Relaxed structures: Pm-3m SmRh(100) on F-43m BAs(100)

4 cells of SmRh(100) on 4 of BAs(100), with [001] along [011]; the film is strained by −2.5% and −2.5% in the plane and +2.4% along its normal. The learned potential PET-MAD placed the film on the substrate, for up to three pairs of terminations. DFT then relaxed up to 6 Å on each side of the interface, with the rest of the substrate held and the rest of the film rigid, and the same atoms of each slab alone.

The strained slab of Pm-3m SmRh(100) alone (16 Rh and 16 Sm atoms), relaxed in r2SCAN+rVV10:
32
Lattice="6.7606 0 0 0 6.7606 0 0 0 25.6" pbc="T T F"
Rh 2.997 2.435 6.862
Rh 6.377 2.435 6.862
Rh 2.997 5.815 6.862
Rh 6.377 5.815 6.862
Sm 1.307 0.745 8.228
Sm 4.687 0.745 8.228
Sm 1.307 4.125 8.228
Sm 4.687 4.125 8.228
Rh 2.997 2.436 10.042
Rh 6.378 2.436 10.042
Rh 2.997 5.816 10.042
Rh 6.378 5.816 10.042
Sm 1.308 0.746 11.764
Sm 4.688 0.746 11.764
Sm 1.308 4.127 11.764
Sm 4.688 4.127 11.764
Rh 2.998 2.436 13.54
Rh 6.378 2.436 13.54
Rh 2.998 5.817 13.54
Rh 6.378 5.817 13.54
Sm 1.31 0.748 15.207
Sm 4.69 0.748 15.207
Sm 1.31 4.129 15.207
Sm 4.69 4.129 15.207
Rh 2.996 2.435 17.014
Rh 6.376 2.435 17.014
Rh 2.996 5.815 17.014
Rh 6.376 5.815 17.014
Sm 1.31 0.748 18.585
Sm 4.69 0.748 18.585
Sm 1.31 4.129 18.585
Sm 4.69 4.129 18.585

The interface (40 As, 40 B, 16 Rh and 16 Sm atoms), relaxed in r2SCAN+rVV10:
112
Lattice="6.7606 0 0 0 6.7606 0 0 0 50.4" pbc="T T F"
As 3.379 2.132 6.749
As 3.378 4.646 6.75
B 2.387 1.756 8.487
B 4.371 1.759 8.49
B 2.39 5.006 8.493
B 4.367 5.01 8.495
As 1.796 0.002 9.37
As 4.967 0.004 9.368
As 1.741 3.38 9.505
As 5.02 3.385 9.504
B 0 0.001 10.513
B 0 3.382 10.626
B 3.382 0.001 10.745
B 3.381 3.38 10.807
As 0.001 1.676 11.81
As 0.001 5.089 11.81
As 3.381 1.679 11.915
As 3.381 5.082 11.916
B 1.69 1.69 13.053
B 5.07 1.69 13.053
B 1.69 5.07 13.053
B 5.07 5.07 13.053
As 1.69 0 14.249
As 5.07 0 14.249
As 1.69 3.38 14.249
As 5.07 3.38 14.249
B 0 0 15.444
B 3.38 0 15.444
B 0 3.38 15.444
B 3.38 3.38 15.444
As 0 1.69 16.639
As 3.38 1.69 16.639
As 0 5.07 16.639
As 3.38 5.07 16.639
B 1.69 1.69 17.834
B 5.07 1.69 17.834
B 1.69 5.07 17.834
B 5.07 5.07 17.834
As 1.69 0 19.029
As 5.07 0 19.029
As 1.69 3.38 19.029
As 5.07 3.38 19.029
B 0 0 20.224
B 3.38 0 20.224
B 0 3.38 20.224
B 3.38 3.38 20.224
As 0 1.69 21.419
As 3.38 1.69 21.419
As 0 5.07 21.419
As 3.38 5.07 21.419
B 1.69 1.69 22.614
B 5.07 1.69 22.614
B 1.69 5.07 22.614
B 5.07 5.07 22.614
As 1.69 0 23.809
As 5.07 0 23.809
As 1.69 3.38 23.809
As 5.07 3.38 23.809
B 0 0 25.005
B 3.38 0 25.005
B 0 3.38 25.005
B 3.38 3.38 25.005
As 0 1.69 26.196
As 0 5.07 26.172
As 3.38 5.07 26.154
As 3.38 1.69 26.264
B 1.716 5.07 27.319
B 5.045 5.07 27.318
B 1.629 1.69 27.45
B 5.131 1.69 27.45
As 1.609 3.454 28.582
As 5.151 3.455 28.581
As 1.609 6.686 28.581
As 5.151 6.686 28.581
B 3.38 3.398 29.615
B 3.381 6.74 29.615
B 6.76 4.162 29.811
B 0 5.982 29.808
As 3.381 1.688 30.777
As 3.382 5.068 30.817
Sm 1.509 3.396 32.057
Sm 5.25 3.395 32.064
Sm 1.511 6.74 32.059
Sm 5.252 6.74 32.06
Rh 3.381 1.687 33.771
Rh 3.381 5.068 33.767
Rh 0.001 1.687 33.888
Rh 0.001 5.068 33.943
Sm 1.71 3.375 35.605
Sm 5.053 3.375 35.607
Sm 1.71 6.759 35.606
Sm 5.053 6.759 35.606
Rh 0.002 1.687 37.362
Rh 3.382 1.687 37.362
Rh 0.002 5.067 37.362
Rh 3.382 5.067 37.362
Sm 1.692 3.377 39.139
Sm 5.072 3.377 39.139
Sm 1.692 6.757 39.139
Sm 5.072 6.757 39.139
Rh -0.001 1.685 40.778
Rh 3.38 1.685 40.778
Rh -0.001 5.065 40.778
Rh 3.38 5.065 40.778
Sm 1.688 3.371 42.564
Sm 5.069 3.371 42.564
Sm 1.688 6.751 42.564
Sm 5.069 6.751 42.564
Rh 3.377 1.68 43.891
Rh 6.758 1.68 43.891
Rh 3.377 5.061 43.891
Rh 6.758 5.061 43.891

The strained slab of Pm-3m SmRh(100) alone (16 Rh and 16 Sm atoms), relaxed in r2SCAN+rVV10:
32
Lattice="6.7606 0 0 0 6.7606 0 0 0 25.6" pbc="T T F"
Sm 1.691 3.372 6.816
Sm 5.071 3.377 6.816
Sm 1.696 6.753 6.816
Sm 5.076 6.758 6.815
Rh 0.003 1.684 8.392
Rh 3.384 1.684 8.391
Rh 0.003 5.065 8.391
Rh 3.384 5.065 8.39
Sm 1.693 3.375 10.318
Sm 5.074 3.375 10.318
Sm 1.694 6.755 10.318
Sm 5.074 6.755 10.318
Rh 0.004 1.685 12.053
Rh 3.384 1.685 12.053
Rh 0.004 5.065 12.053
Rh 3.384 5.065 12.053
Sm 1.694 3.375 13.829
Sm 5.074 3.375 13.829
Sm 1.694 6.755 13.829
Sm 5.074 6.755 13.829
Rh 0.002 1.683 15.468
Rh 3.382 1.683 15.468
Rh 0.002 5.063 15.468
Rh 3.382 5.063 15.468
Sm 1.69 3.368 17.254
Sm 5.071 3.368 17.254
Sm 1.69 6.749 17.254
Sm 5.071 6.749 17.254
Rh 3.38 1.678 18.582
Rh 6.76 1.678 18.582
Rh 3.38 5.058 18.582
Rh 6.76 5.058 18.582

The interface (40 As, 40 B, 16 Rh and 16 Sm atoms), relaxed in r2SCAN+rVV10:
112
Lattice="6.7606 0 0 0 6.7606 0 0 0 50.4" pbc="T T F"
B 3.373 3.38 7.076
B 3.384 0 7.304
As 0.004 2.063 7.975
As 0.002 4.701 7.976
As 3.384 1.738 8.157
As 3.382 5.024 8.157
B 1.58 1.749 9.309
B 5.19 1.747 9.312
B 1.578 5.013 9.312
B 5.188 5.011 9.314
As 1.65 0.001 10.443
As 5.112 0 10.444
As 1.713 3.381 10.551
As 5.05 3.379 10.552
B 3.38 0 11.635
B 0 0 11.681
B 0.001 3.38 11.707
B 3.381 3.38 11.729
As 0 1.69 12.878
As 3.38 1.69 12.878
As 0 5.07 12.878
As 3.38 5.07 12.878
B 1.69 1.69 14.073
B 5.07 1.69 14.073
B 1.69 5.07 14.073
B 5.07 5.07 14.073
As 1.69 0 15.268
As 5.07 0 15.268
As 1.69 3.38 15.268
As 5.07 3.38 15.268
B 0 0 16.463
B 3.38 0 16.463
B 0 3.38 16.463
B 3.38 3.38 16.463
As 0 1.69 17.659
As 3.38 1.69 17.659
As 0 5.07 17.659
As 3.38 5.07 17.659
B 1.69 1.69 18.854
B 5.07 1.69 18.854
B 1.69 5.07 18.854
B 5.07 5.07 18.854
As 1.69 0 20.049
As 5.07 0 20.049
As 1.69 3.38 20.049
As 5.07 3.38 20.049
B 0 0 21.244
B 3.38 0 21.244
B 0 3.38 21.244
B 3.38 3.38 21.244
As 0 1.69 22.439
As 3.38 1.69 22.439
As 0 5.07 22.439
As 3.38 5.07 22.439
B 1.69 1.69 23.634
B 5.07 1.69 23.634
B 1.69 5.07 23.634
B 5.07 5.07 23.634
As 1.69 0 24.829
As 5.07 0 24.829
As 1.69 3.38 24.829
As 5.07 3.38 24.829
B 6.753 0.009 26.012
B 3.389 3.365 26.032
B 6.752 3.392 26.018
B 3.39 6.745 26.031
As 3.403 1.668 27.237
As 6.745 1.701 27.205
As 3.403 5.051 27.235
As 6.746 5.092 27.208
B 1.666 1.706 28.375
B 1.67 5.1 28.373
B 5.102 1.674 28.467
B 5.098 5.066 28.464
As 1.692 3.409 29.54
As 1.696 0.028 29.57
As 5.134 3.364 29.682
As 5.11 6.741 29.706
B 3.357 3.577 30.679
B 3.336 0.205 30.767
Rh 0.141 5.881 31.138
Rh 0.154 2.599 31.164
Rh 3.106 1.967 31.875
Rh 3.112 5.245 31.864
Sm 4.97 0.256 33.147
Sm 4.97 3.645 33.214
Sm 1.425 0.314 33.313
Sm 1.422 3.702 33.393
Rh 3.242 1.967 35.016
Rh 3.242 5.373 35.016
Rh 6.545 1.963 35.094
Rh 6.543 5.374 35.101
Sm 1.516 0.296 36.811
Sm 4.896 0.296 36.811
Sm 1.516 3.676 36.811
Sm 4.896 3.676 36.811
Rh 3.206 1.986 38.587
Rh 6.586 1.986 38.587
Rh 3.206 5.367 38.587
Rh 6.586 5.367 38.587
Sm 1.518 0.298 40.254
Sm 4.899 0.298 40.254
Sm 1.518 3.678 40.254
Sm 4.899 3.678 40.254
Rh 3.204 1.985 42.061
Rh 6.584 1.985 42.061
Rh 3.204 5.365 42.061
Rh 6.584 5.365 42.061
Sm 1.518 0.298 43.632
Sm 4.898 0.298 43.632
Sm 1.518 3.679 43.632
Sm 4.898 3.679 43.632
